Relaxed structures: Fm-3m Rh(110) on Ccce AuSn4(110)

9 cells of Rh(110) on 2 of AuSn4(110), with [1-11] along [001]; the film is strained by −0.9% and −3.2% in the plane and +1.8% along its normal. The learned potential PET-MAD placed the film on the substrate, for up to three pairs of terminations. DFT then relaxed up to 6 Å on each side of the interface, with the rest of the substrate held and the rest of the film rigid, and the same atoms of each slab alone.

The interface (Au10Rh81Sn40), relaxed in r2SCAN+rVV10:
131
Lattice="6.5157 0 0 0 13.4901 0 0 0 38.4" pbc="T T F"
Sn 1.529 2.936 6.616
Sn 1.529 9.681 6.616
Sn 5.101 2.97 7.442
Sn 5.101 9.715 7.442
Sn 5.343 5.984 7.661
Sn 5.343 12.729 7.661
Au 3.193 1.016 7.821
Au 3.193 7.761 7.821
Sn 1.935 5.393 8.37
Sn 1.935 12.138 8.37
Sn 0.95 1.97 9.379
Sn 0.95 8.716 9.379
Sn 4.46 1.516 10.303
Sn 4.208 4.496 10.307
Au 6.494 6.22 10.347
Sn 4.46 8.261 10.303
Sn 4.208 11.241 10.307
Au 6.494 12.966 10.347
Sn 1.076 3.949 11.561
Sn 1.076 10.694 11.561
Sn 2.177 0.416 12.029
Sn 2.177 7.161 12.029
Sn 5.435 6.615 13.017
Sn 5.435 13.36 13.017
Au 3.258 4.745 13.203
Au 3.258 11.49 13.203
Sn 5.435 2.876 13.39
Sn 5.435 9.621 13.39
Sn 2.177 2.329 14.378
Sn 2.177 9.074 14.378
Sn 1.094 12.314 14.891
Au 6.444 3.095 16.01
Au 0.01 10.04 15.997
Sn 4.406 1.24 16.087
Sn 4.19 11.685 16.059
Sn 2.053 4.817 16.312
Sn 4.951 5.386 16.32
Sn 4.279 8.365 16.346
Sn 0.876 7.459 16.775
Sn 1.261 0.847 17.044
Au 3.507 1.874 18.587
Au 2.911 7.987 18.653
Sn 0.907 10.375 18.663
Sn 5.384 13.021 18.733
Sn 1.943 4.146 19.271
Sn 4.487 5.7 19.304
Sn 6.067 2.511 19.581
Sn 4.279 10.172 19.613
Sn 0.325 7.346 19.688
Sn 2.074 13.165 19.677
Rh 4.104 3.573 20.905
Rh 6.469 4.912 20.922
Rh 2.305 6.256 20.934
Rh 2.041 1.99 21.03
Rh 4.338 7.865 21.043
Rh 6.433 9.497 21.013
Rh 2.098 10.887 20.998
Rh 4.264 12.442 21.047
Rh 6.422 0.398 21.07
Rh 4.243 1.219 22.38
Rh 6.399 2.696 22.418
Rh 6.488 7.151 22.438
Rh 2.12 8.634 22.366
Rh 4.276 10.17 22.428
Rh 2.088 13.17 22.445
Rh 2.067 4.182 22.482
Rh 4.331 5.651 22.48
Rh 6.438 11.675 22.451
Rh 4.289 7.925 23.747
Rh 6.46 9.411 23.742
Rh 2.103 10.904 23.741
Rh 6.421 0.445 23.768
Rh 2.078 1.923 23.753
Rh 4.264 3.421 23.772
Rh 6.453 4.919 23.787
Rh 2.119 6.421 23.765
Rh 4.263 12.432 23.761
Rh 4.256 1.18 25.128
Rh 2.096 4.175 25.145
Rh 4.279 5.673 25.142
Rh 6.452 7.179 25.147
Rh 2.111 8.669 25.119
Rh 4.274 10.173 25.143
Rh 6.444 11.666 25.129
Rh 2.096 13.161 25.144
Rh 6.436 2.674 25.152
Rh 6.444 0.427 26.499
Rh 2.1 1.926 26.499
Rh 4.272 3.425 26.499
Rh 6.444 4.924 26.499
Rh 2.1 6.423 26.499
Rh 4.272 7.922 26.499
Rh 6.444 9.421 26.499
Rh 2.1 10.919 26.499
Rh 4.272 12.418 26.499
Rh 4.271 1.176 27.811
Rh 6.443 2.675 27.811
Rh 2.099 4.174 27.811
Rh 4.271 5.673 27.811
Rh 6.443 7.172 27.811
Rh 2.099 8.671 27.811
Rh 4.271 10.17 27.811
Rh 6.443 11.669 27.811
Rh 2.099 13.168 27.811
Rh 6.444 0.426 29.196
Rh 2.1 1.925 29.196
Rh 4.272 3.424 29.196
Rh 6.444 4.923 29.196
Rh 2.1 6.421 29.196
Rh 4.272 7.92 29.196
Rh 6.444 9.419 29.196
Rh 2.1 10.918 29.196
Rh 4.272 12.417 29.196
Rh 4.273 1.176 30.574
Rh 6.445 2.675 30.574
Rh 2.101 4.174 30.574
Rh 4.273 5.673 30.574
Rh 6.445 7.171 30.574
Rh 2.101 8.67 30.574
Rh 4.273 10.169 30.574
Rh 6.445 11.668 30.574
Rh 2.101 13.167 30.574
Rh 6.447 0.429 31.818
Rh 2.103 1.928 31.818
Rh 4.275 3.427 31.818
Rh 6.447 4.926 31.818
Rh 2.103 6.425 31.818
Rh 4.275 7.924 31.818
Rh 6.447 9.422 31.818
Rh 2.103 10.921 31.818
Rh 4.275 12.42 31.818

The strained slab of Fm-3m Rh(110) alone (Rh81), relaxed in r2SCAN+rVV10:
81
Lattice="6.5157 0 0 0 13.4901 0 0 0 24" pbc="T T F"
Rh 6.43 0.433 6.669
Rh 2.086 1.932 6.669
Rh 4.258 3.431 6.669
Rh 6.43 4.93 6.669
Rh 2.086 6.429 6.669
Rh 4.258 7.928 6.669
Rh 6.43 9.427 6.669
Rh 2.086 10.926 6.669
Rh 4.258 12.425 6.669
Rh 4.258 1.183 7.926
Rh 6.43 2.682 7.926
Rh 2.086 4.18 7.926
Rh 4.258 5.679 7.926
Rh 6.43 7.178 7.926
Rh 2.086 8.677 7.926
Rh 4.258 10.176 7.926
Rh 6.43 11.675 7.926
Rh 2.086 13.174 7.926
Rh 6.43 0.433 9.282
Rh 2.086 1.932 9.282
Rh 4.258 3.431 9.282
Rh 6.43 4.93 9.282
Rh 2.086 6.429 9.282
Rh 4.258 7.928 9.282
Rh 6.43 9.427 9.282
Rh 2.086 10.925 9.282
Rh 4.258 12.424 9.282
Rh 4.258 1.183 10.672
Rh 6.43 2.682 10.672
Rh 2.086 4.181 10.672
Rh 4.258 5.68 10.672
Rh 6.43 7.178 10.672
Rh 2.086 8.677 10.672
Rh 4.258 10.176 10.672
Rh 6.43 11.675 10.672
Rh 2.086 13.174 10.672
Rh 6.43 0.434 12.011
Rh 2.086 1.933 12.011
Rh 4.258 3.432 12.011
Rh 6.43 4.931 12.011
Rh 2.086 6.429 12.011
Rh 4.258 7.928 12.011
Rh 6.43 9.427 12.011
Rh 2.086 10.926 12.011
Rh 4.258 12.425 12.011
Rh 4.258 1.183 13.324
Rh 6.43 2.682 13.324
Rh 2.086 4.181 13.324
Rh 4.258 5.68 13.324
Rh 6.43 7.179 13.324
Rh 2.086 8.678 13.324
Rh 4.258 10.177 13.324
Rh 6.43 11.675 13.324
Rh 2.086 13.174 13.324
Rh 6.431 0.433 14.709
Rh 2.087 1.931 14.709
Rh 4.259 3.43 14.709
Rh 6.431 4.929 14.709
Rh 2.087 6.428 14.709
Rh 4.259 7.927 14.709
Rh 6.431 9.426 14.709
Rh 2.087 10.925 14.709
Rh 4.259 12.424 14.709
Rh 4.26 1.183 16.086
Rh 6.432 2.682 16.086
Rh 2.088 4.181 16.086
Rh 4.26 5.679 16.086
Rh 6.432 7.178 16.086
Rh 2.088 8.677 16.086
Rh 4.26 10.176 16.086
Rh 6.432 11.675 16.086
Rh 2.088 13.174 16.086
Rh 6.434 0.436 17.331
Rh 2.09 1.935 17.331
Rh 4.262 3.434 17.331
Rh 6.434 4.933 17.331
Rh 2.09 6.431 17.331
Rh 4.262 7.93 17.331
Rh 6.434 9.429 17.331
Rh 2.09 10.928 17.331
Rh 4.262 12.427 17.331

The interface (Au10Rh81Sn40), relaxed in r2SCAN+rVV10:
131
Lattice="6.5157 0 0 0 13.4901 0 0 0 38.4" pbc="T T F"
Sn 1.847 4.905 6.597
Sn 1.847 11.65 6.597
Sn 1.723 1.408 7.167
Sn 1.723 8.153 7.167
Sn 4.633 1.388 8.092
Sn 4.633 8.133 8.092
Sn 4.309 4.395 8.308
Sn 4.309 11.14 8.308
Au 0.018 6.116 8.387
Au 0.018 12.861 8.387
Sn 1.187 3.675 9.33
Sn 1.187 10.421 9.33
Sn 2.264 0.385 9.998
Sn 2.264 7.13 9.998
Sn 5.36 6.606 10.891
Sn 5.36 13.351 10.891
Au 3.261 4.67 11.043
Au 3.261 11.415 11.043
Sn 5.423 2.844 11.153
Sn 5.423 9.589 11.153
Sn 2.177 2.329 12.248
Sn 2.177 9.074 12.248
Sn 1.081 5.58 12.757
Sn 1.081 12.325 12.757
Sn 4.339 5.033 13.745
Sn 4.339 11.778 13.745
Au 0 3.163 13.931
Au 0 9.909 13.931
Sn 4.339 1.294 14.118
Sn 4.339 8.039 14.118
Sn 1.029 7.574 15.032
Sn 1.343 0.818 15.12
Sn 2.188 3.976 15.716
Sn 2.76 10.939 16.101
Sn 6.414 10.803 16.463
Sn 5.608 3.65 16.691
Au 3.079 8.316 16.749
Au 3.513 1.761 16.772
Sn 5.293 6.608 16.864
Sn 5.739 0.065 16.975
Sn 1.841 6.044 17.901
Au 1.411 0.941 18.546
Sn 5.039 9.447 18.637
Sn 3.122 12.127 18.739
Au 6.432 7.269 19.407
Sn 4.047 1.511 19.526
Sn 0.257 3.28 19.491
Sn 2.159 8.989 19.532
Sn 4.128 5.717 19.698
Sn 6.503 12.109 19.675
Rh 6.356 0.924 20.953
Rh 2.079 6.703 21.045
Rh 4.282 8.226 21.009
Rh 6.427 9.714 20.969
Rh 2.116 11.224 20.998
Rh 4.263 12.75 21.025
Rh 2.095 2.237 21.112
Rh 4.406 3.594 21.064
Rh 6.491 5.221 21.17
Rh 2.154 4.463 22.432
Rh 2.118 8.973 22.423
Rh 4.279 10.474 22.404
Rh 6.443 11.982 22.426
Rh 2.083 13.475 22.411
Rh 4.264 1.452 22.504
Rh 6.483 2.997 22.537
Rh 4.279 5.976 22.452
Rh 6.444 7.495 22.462
Rh 2.106 11.221 23.745
Rh 6.456 0.715 23.782
Rh 2.117 2.222 23.806
Rh 4.287 3.727 23.803
Rh 6.464 5.245 23.817
Rh 2.115 6.728 23.773
Rh 4.277 8.229 23.776
Rh 6.453 9.744 23.767
Rh 4.275 12.697 23.772
Rh 6.451 7.493 25.146
Rh 4.275 10.47 25.146
Rh 2.111 13.46 25.15
Rh 4.287 1.468 25.166
Rh 6.457 2.978 25.176
Rh 2.12 4.478 25.161
Rh 4.281 5.983 25.168
Rh 2.107 8.979 25.156
Rh 6.452 11.966 25.164
Rh 6.455 0.731 26.52
Rh 2.111 2.23 26.52
Rh 4.283 3.729 26.52
Rh 6.455 5.228 26.52
Rh 2.111 6.726 26.52
Rh 4.283 8.225 26.52
Rh 6.455 9.724 26.52
Rh 2.111 11.223 26.52
Rh 4.283 12.722 26.52
Rh 4.282 1.48 27.832
Rh 6.454 2.979 27.832
Rh 2.11 4.478 27.832
Rh 4.282 5.977 27.832
Rh 6.454 7.476 27.832
Rh 2.11 8.974 27.832
Rh 4.282 10.473 27.832
Rh 6.454 11.972 27.832
Rh 2.11 13.471 27.832
Rh 6.455 0.729 29.217
Rh 2.111 2.228 29.217
Rh 4.283 3.727 29.217
Rh 6.455 5.226 29.217
Rh 2.111 6.725 29.217
Rh 4.283 8.224 29.217
Rh 6.455 9.723 29.217
Rh 2.111 11.222 29.217
Rh 4.283 12.721 29.217
Rh 4.284 1.48 30.595
Rh 6.456 2.978 30.595
Rh 2.112 4.477 30.595
Rh 4.284 5.976 30.595
Rh 6.456 7.475 30.595
Rh 2.112 8.974 30.595
Rh 4.284 10.473 30.595
Rh 6.456 11.972 30.595
Rh 2.112 13.471 30.595
Rh 6.458 0.733 31.839
Rh 2.114 2.232 31.839
Rh 4.286 3.731 31.839
Rh 6.458 5.229 31.839
Rh 2.114 6.728 31.839
Rh 4.286 8.227 31.839
Rh 6.458 9.726 31.839
Rh 2.114 11.225 31.839
Rh 4.286 12.724 31.839

The interface (Au10Rh81Sn40), relaxed in r2SCAN+rVV10:
131
Lattice="6.5157 0 0 0 13.4901 0 0 0 40.32" pbc="T T F"
Sn 0.916 0.757 7.451
Sn 0.916 7.502 7.451
Sn 5.183 2.618 8.485
Sn 5.183 9.363 8.485
Sn 5.395 5.728 8.911
Sn 5.395 12.473 8.911
Au 3.197 0.753 9.046
Au 3.197 7.498 9.046
Sn 1.832 5.141 9.749
Sn 1.832 11.886 9.749
Sn 0.987 1.933 10.352
Sn 0.987 8.678 10.352
Sn 4.486 1.45 11.42
Sn 4.486 8.195 11.42
Sn 4.244 4.429 11.707
Au 6.497 6.219 11.652
Sn 4.244 11.174 11.707
Au 6.497 12.964 11.652
Sn 1.102 3.873 12.744
Sn 1.102 10.618 12.744
Sn 2.177 0.416 13.263
Sn 2.177 7.161 13.263
Sn 5.435 6.615 14.251
Sn 5.435 13.36 14.251
Au 3.258 4.745 14.437
Au 3.258 11.49 14.437
Sn 5.435 2.876 14.624
Sn 5.435 9.621 14.624
Sn 2.177 2.329 15.612
Sn 2.177 9.074 15.612
Sn 1.034 5.436 16.023
Sn 1.06 12.326 15.988
Au 0.016 10.108 17.204
Au 6.325 3.324 17.336
Sn 4.335 0.927 17.379
Sn 3.932 4.864 17.442
Sn 4.288 7.901 17.39
Sn 4.047 11.307 17.513
Sn 0.714 7.539 18.04
Sn 1.099 0.813 18.18
Au 2.813 7.878 19.675
Sn 1.184 10.872 19.721
Au 3.107 13.063 19.691
Sn 5.027 2.515 19.824
Sn 0.495 5.041 19.794
Sn 3.832 5.472 20.625
Sn 4.032 10.125 20.605
Sn 5.915 13.117 20.648
Sn 1.911 2.308 20.731
Sn 6.386 8.177 20.817
Rh 1.895 9.275 22.031
Rh 6.208 10.745 21.968
Rh 1.786 0.097 22.148
Rh 6.174 1.757 22.113
Rh 3.996 3.204 22.126
Rh 1.765 4.661 22.09
Rh 6.052 6.01 22.107
Rh 3.995 7.706 22.15
Rh 3.941 12.217 22.195
Rh 1.788 6.942 23.444
Rh 3.975 0.955 23.52
Rh 1.805 2.426 23.532
Rh 3.943 5.435 23.542
Rh 6.162 8.445 23.519
Rh 4.002 9.95 23.535
Rh 1.792 11.404 23.538
Rh 6.144 12.933 23.524
Rh 6.14 3.92 23.583
Rh 1.791 4.689 24.846
Rh 6.142 6.195 24.848
Rh 3.972 7.692 24.844
Rh 1.807 9.172 24.837
Rh 1.798 0.187 24.852
Rh 6.141 1.68 24.866
Rh 3.961 3.186 24.866
Rh 6.151 10.677 24.857
Rh 3.979 12.186 24.864
Rh 3.972 0.939 26.234
Rh 1.8 2.439 26.246
Rh 6.142 3.941 26.234
Rh 3.965 5.438 26.237
Rh 1.803 6.937 26.211
Rh 6.147 8.429 26.239
Rh 3.978 9.935 26.238
Rh 1.798 11.425 26.228
Rh 6.145 12.927 26.235
Rh 1.8 0.189 27.593
Rh 6.144 1.688 27.593
Rh 3.972 3.187 27.593
Rh 1.8 4.686 27.593
Rh 6.144 6.184 27.593
Rh 3.972 7.683 27.593
Rh 1.8 9.182 27.593
Rh 6.144 10.681 27.593
Rh 3.972 12.18 27.593
Rh 3.972 0.939 28.906
Rh 1.8 2.438 28.906
Rh 6.144 3.936 28.906
Rh 3.972 5.435 28.906
Rh 1.8 6.934 28.906
Rh 6.144 8.433 28.906
Rh 3.972 9.932 28.906
Rh 1.8 11.431 28.906
Rh 6.144 12.93 28.906
Rh 1.801 0.19 30.291
Rh 6.145 1.689 30.291
Rh 3.973 3.188 30.291
Rh 1.801 4.687 30.291
Rh 6.145 6.186 30.291
Rh 3.973 7.685 30.291
Rh 1.801 9.184 30.291
Rh 6.145 10.682 30.291
Rh 3.973 12.181 30.291
Rh 3.974 0.939 31.668
Rh 1.802 2.438 31.668
Rh 6.146 3.937 31.668
Rh 3.974 5.436 31.668
Rh 1.802 6.935 31.668
Rh 6.146 8.433 31.668
Rh 3.974 9.932 31.668
Rh 1.802 11.431 31.668
Rh 6.146 12.93 31.668
Rh 1.804 0.187 32.913
Rh 6.148 1.686 32.913
Rh 3.976 3.185 32.913
Rh 1.804 4.684 32.913
Rh 6.148 6.183 32.913
Rh 3.976 7.681 32.913
Rh 1.804 9.18 32.913
Rh 6.148 10.679 32.913
Rh 3.976 12.178 32.913
